Relaxed surfaces of Pt2FeSbO8 (P2)

Miller indices refer to the conventional cell with roughly a = 4.6 Å, b = 5.6 Å, c = 5.1 Å, beta = 90.3°. A slab's termination, or an adsorbate's site, needn't be the most stable one. Unless it was free, the lattice is the bulk crystal's, which may come from another functional.

A (110) slab (4 Fe, 32 O, 8 Pt and 4 Sb atoms, net moment 0.3 μB), relaxed in r2SCAN+U with the first 20 atoms held:
48
Lattice="5.1467 0 0 0.0788 7.1812 0 0 0 27.255" pbc="T T F"
Sb 2.692 2.833 11.321
Fe 2.731 6.462 11.29
O 3.551 1.018 11.484
O 1.865 4.602 11.452
Pt 0.118 1.493 12.415
O 4.366 3.298 12.356
Pt 0.158 5.126 12.381
O 1.089 6.876 12.354
O 1.832 2.31 13.067
O 3.597 5.931 13.079
O 4.373 1.192 14.188
O 1.096 4.783 14.176
Fe 2.731 2.152 14.808
Sb 2.77 5.704 14.839
O 1.865 0.292 14.97
O 3.63 3.889 15.001
Pt 0.158 0.815 15.898
O 1.089 2.566 15.872
Pt 0.197 4.364 15.932
O 4.445 6.169 15.874
O 1.08 6.224 7.093
O 4.191 2.563 7.157
O 1.716 1.792 7.793
O 3.629 5.36 7.802
Sb 2.638 7.163 7.836
Fe 2.76 3.576 7.859
O 1.006 4.013 8.696
O 4.308 0.437 8.826
Pt 0.046 2.26 8.801
Pt 0.151 5.819 8.825
O 3.519 3.073 9.576
O 1.85 6.621 9.553
O 1.034 1.935 10.633
O 4.371 5.51 10.643
O 3.596 1.601 16.615
O 1.908 5.179 16.594
O 1.113 0.47 17.641
O 4.444 4.005 17.638
Sb 2.805 1.395 18.44
O 2.023 3.16 18.464
Fe 2.849 5.004 18.491
O 3.701 6.743 18.462
Pt 0.237 0.039 19.319
Pt 0.24 3.703 19.302
O 4.505 1.851 19.399
O 1.152 5.429 19.465
O 1.857 0.862 20.071
O 3.827 4.511 20.077

A (100) slab (6 Fe, 48 O, 12 Pt and 6 Sb atoms), relaxed in r2SCAN+U:
72
Lattice="5.1467 0 0 0 11.1268 0 0 0 30.0758" pbc="T T F"
O 4.196 0.563 7.196
O 1.599 10.796 7.224
Fe 2.664 0.77 8.211
Pt 0.028 10.512 8.315
O 1.005 0.622 9.444
O 3.533 2.239 9.397
O 0.978 3.357 9.388
O 0.949 8.948 9.38
O 3.439 10.532 9.38
O 3.554 7.728 9.454
Pt 0.044 1.964 10.502
Pt 0.039 7.545 10.531
Sb 2.62 9.135 10.45
Sb 2.524 3.538 10.558
O 1.788 7.681 11.543
O 1.737 2.088 11.591
O 4.271 3.399 11.565
O 1.746 4.972 11.646
O 4.271 6.094 11.591
O 4.295 0.596 11.709
O 4.274 8.947 11.667
O 1.802 10.443 11.733
Pt 0.053 4.778 12.741
Fe 2.664 0.84 12.807
Fe 2.651 6.489 12.753
Pt 0.092 10.324 12.775
O 3.492 4.937 13.788
O 1 6.116 13.848
O 1.014 0.575 13.875
O 1.008 3.39 13.949
O 1.019 8.905 13.939
O 3.537 10.492 13.855
O 3.553 2.153 14.007
O 3.555 7.684 14.017
Pt 0.118 1.941 15.038
Sb 2.692 3.652 15.038
Pt 0.118 7.472 15.038
Sb 2.691 9.189 15.037
O 1.83 2.153 16.069
O 4.375 3.39 16.128
O 1.828 7.684 16.059
O 4.364 8.905 16.137
O 4.37 0.575 16.201
O 4.383 6.116 16.227
O 1.845 10.492 16.221
O 1.891 4.937 16.288
Fe 2.718 0.84 17.268
Pt 0.183 4.778 17.334
Fe 2.732 6.489 17.322
Pt 0.144 10.324 17.301
O 3.58 10.443 18.342
O 1.088 0.595 18.366
O 3.638 4.973 18.43
O 1.108 8.946 18.409
O 3.646 2.087 18.485
O 1.112 3.399 18.511
O 1.112 6.094 18.484
O 3.596 7.681 18.532
Sb 2.859 3.537 19.517
Pt 0.198 7.547 19.543
Pt 0.192 1.963 19.573
Sb 2.764 9.135 19.626
O 4.378 0.621 20.631
O 1.829 7.728 20.621
O 1.85 2.239 20.679
O 4.405 3.356 20.688
O 4.435 8.948 20.695
O 1.945 10.533 20.696
Pt 0.209 10.513 21.761
Fe 2.719 0.77 21.865
O 1.188 0.563 22.881
O 3.785 10.796 22.853

A (111) slab (8 Fe, 64 O, 16 Pt and 8 Sb atoms), relaxed in r2SCAN+U with the first 40 atoms held:
96
Lattice="7.1816 0 0 -1.551 12.3896 0 0 0 25.4903" pbc="T T F"
O 2.646 4.105 10.573
O 5.461 10.3 10.573
Pt -0.117 5.896 11.001
Pt 3.432 5.915 10.972
Pt -0.934 12.109 10.972
Pt 2.698 12.09 11.001
O 1.121 1.657 11.181
O 3.937 7.852 11.181
O 6.037 0.485 11.469
Fe 6.434 2.445 11.527
O 1.671 6.68 11.469
Fe 2.067 8.64 11.527
Sb 2.881 2.428 11.553
Sb 5.696 8.623 11.553
O 0.194 4.157 11.956
O 3.009 10.352 11.956
O 4.687 3.059 12.187
O 0.32 9.254 12.187
O 3.414 0.734 12.505
O 6.229 6.928 12.505
O 3.764 5.671 12.985
O -0.602 11.865 12.985
O 2.398 3.214 13.353
O 5.213 9.409 13.353
O -0.226 2.146 13.495
O 2.589 8.341 13.495
Pt 4.193 3.937 13.923
Pt 0.56 3.956 13.895
Pt -0.174 10.132 13.923
Pt 3.376 10.151 13.895
O 1.065 5.894 14.103
O 3.88 12.088 14.103
Fe 3.562 0.487 14.45
O 5.981 4.721 14.391
Fe -0.804 6.681 14.45
O 1.615 10.916 14.391
Sb 0.009 0.469 14.476
Sb 2.825 6.664 14.476
O 4.504 2.199 14.879
O 0.138 8.394 14.879
O 6.704 3.429 7.177
O 2.338 9.623 7.177
O 5.576 6.159 7.477
O 1.209 12.354 7.477
O 5.33 1.032 7.585
O 0.963 7.226 7.585
Pt 3.56 1.718 7.961
Pt -0.807 7.913 7.961
O 3.96 3.746 8.095
O -0.406 9.941 8.095
Pt -0.154 1.752 8.152
Pt 2.662 7.946 8.152
O 1.728 2.507 8.319
O 4.543 8.702 8.319
Sb 5.75 4.534 8.471
Sb 1.384 10.729 8.471
Fe 2.134 4.373 8.719
Fe 4.949 10.568 8.719
O 3.039 6.151 9.024
O -1.328 12.346 9.024
O 0.399 5.056 9.263
O 3.214 11.251 9.263
O 6.198 2.78 9.578
O 1.832 8.975 9.578
O 3.819 1.446 10.106
O -0.547 7.641 10.106
O 5.272 5.196 10.379
O 0.906 11.391 10.379
O 1.834 1.068 15.08
O 4.649 7.263 15.08
O 3.342 4.959 15.422
O -1.025 11.154 15.422
O 0.912 3.702 15.851
O 3.727 9.897 15.851
O 6.701 1.309 16.234
O 2.334 7.503 16.234
O 4.068 0.215 16.468
O -0.298 6.409 16.468
Pt 4.839 2.088 16.813
Pt 0.473 8.283 16.813
Pt 1.324 1.969 16.851
Pt 4.139 8.164 16.851
O 5.321 4.026 17.253
O 0.954 10.221 17.253
O 3.113 2.767 17.438
Sb 0.085 4.663 17.364
Fe 3.474 4.96 17.401
O 5.928 8.961 17.438
Sb 2.901 10.858 17.364
Fe -0.892 11.155 17.401
O 1.548 0.312 17.839
O 4.364 6.507 17.839
O 1.728 5.365 18.051
O 4.544 11.56 18.051
O 0.391 2.939 18.3
O 3.206 9.133 18.3

A (001) slab (4 Fe, 32 O, 8 Pt and 4 Sb atoms), relaxed in r2SCAN+U with the first 16 atoms held:
48
Lattice="7.1816 0 0 1.438 7.0362 0 0 0 23.794" pbc="T T F"
Pt 0.617 0.503 10.59
Pt 4.249 0.537 10.59
Pt 4.927 4.022 10.59
Pt 1.377 4.055 10.59
O 2.454 0.467 11.508
O 4.56 2.299 11.502
O 6.764 3.985 11.508
O 1.688 5.817 11.502
O 7.012 1.179 12.316
O 1.871 3.102 12.286
O 4.14 4.697 12.316
O 6.181 6.62 12.286
Fe 3.618 2.896 13.163
Sb 7.247 2.927 13.163
Sb 4.376 6.445 13.163
Fe 7.928 6.414 13.163
O 6.604 1.381 7.131
O 3.732 4.899 7.131
O 1.824 2.81 7.151
O 6.133 6.328 7.151
Fe 3.448 3.188 7.995
Fe 7.758 6.706 7.995
Sb 7.301 2.878 8.057
Sb 4.429 6.396 8.057
O 3.513 1.192 8.79
O 5.433 3.251 8.765
O 7.823 4.71 8.79
O 2.561 6.769 8.765
O 6.028 0.528 9.711
O 0.959 2.294 9.745
O 3.156 4.046 9.711
O 5.269 5.813 9.745
O 3.35 1.178 13.945
O 7.66 4.696 13.945
O 5.454 2.991 13.979
O 2.582 6.51 13.979
O 0.894 2.324 14.89
O 5.204 5.842 14.891
O 6.153 0.268 14.961
O 3.281 3.786 14.961
Pt 0.87 0.409 15.714
Pt 5.179 3.927 15.714
Pt 4.361 0.606 15.769
Pt 1.489 4.124 15.769
O 2.587 0.714 16.535
O 6.897 4.231 16.536
O 4.996 2.213 16.614
O 2.124 5.731 16.613
